Relaxed point defects in CuAgAuAs2Na2K (P-1)

Each is one defect in a periodic cell, named by the atoms that it adds and removes. Nearby atoms may have rearranged, and its site needn't be the most stable one. Unless it was free, the lattice is the bulk crystal's, which may come from another functional.

One Ag vacancy (Ag7As16Au8Cu8K8Na16, net moment 0.5 μB), relaxed in r2SCAN:
63
Lattice="11.006 -0.0346 -0.0363 5.2043 9.7973 0.089 15.6071 16.2342 13.6133" pbc="T T T"
Ag 6.804 2.432 0.004
Cu 9.553 2.428 0.015
Au 10.876 4.815 0.028
Ag 9.406 7.331 0.049
Cu 12.156 7.295 0.047
Ag 3.903 7.348 0.067
Au 13.462 9.771 0.067
Na 13.453 4.727 1.733
Na 8.023 4.83 1.812
Na 10.59 9.756 1.833
Na 16.131 9.82 1.781
As 5.222 3.19 1.893
As 10.733 3.158 1.859
As 7.833 8.127 1.927
As 13.333 8.067 1.921
K 5.19 6.516 3.39
K 10.709 6.47 3.382
K 7.787 11.406 3.425
K 13.315 11.389 3.439
As 10.678 9.809 4.935
As 16.178 9.789 4.913
Na 7.913 8.146 5.014
Na 13.408 8.129 5.013
Na 16.006 13.037 5.004
As 13.28 14.712 4.982
As 18.779 14.687 4.954
Na 10.51 13.048 5.064
Au 16.059 8.089 6.775
Ag 14.608 10.549 6.811
Cu 17.358 10.54 6.798
Ag 9.105 10.566 6.829
Cu 11.857 10.558 6.823
Au 13.156 13.01 6.846
Au 18.655 12.988 6.819
Cu 19.962 15.435 6.839
Ag 17.21 15.448 6.855
Ag 11.707 15.465 6.873
Cu 14.458 15.461 6.871
Au 15.764 17.907 6.892
Na 15.807 12.97 8.608
Na 21.302 12.952 8.608
Na 23.909 17.848 8.647
As 13.037 11.309 8.709
As 18.537 11.29 8.686
As 21.139 16.183 8.728
Na 18.413 17.858 8.707
As 15.64 16.208 8.757
K 18.506 14.628 10.24
K 24.025 14.582 10.232
K 21.105 19.507 10.272
K 26.633 19.49 10.285
As 23.993 17.908 11.729
Na 21.192 16.268 11.81
As 18.482 17.94 11.763
As 21.087 22.829 11.789
As 26.586 22.769 11.783
Na 15.762 16.371 11.889
Na 18.288 21.076 11.929
Na 23.83 21.139 11.877
Au 18.339 16.283 13.594
Cu 19.662 18.671 13.607
Au 20.957 21.125 13.643
Cu 22.263 23.601 13.664
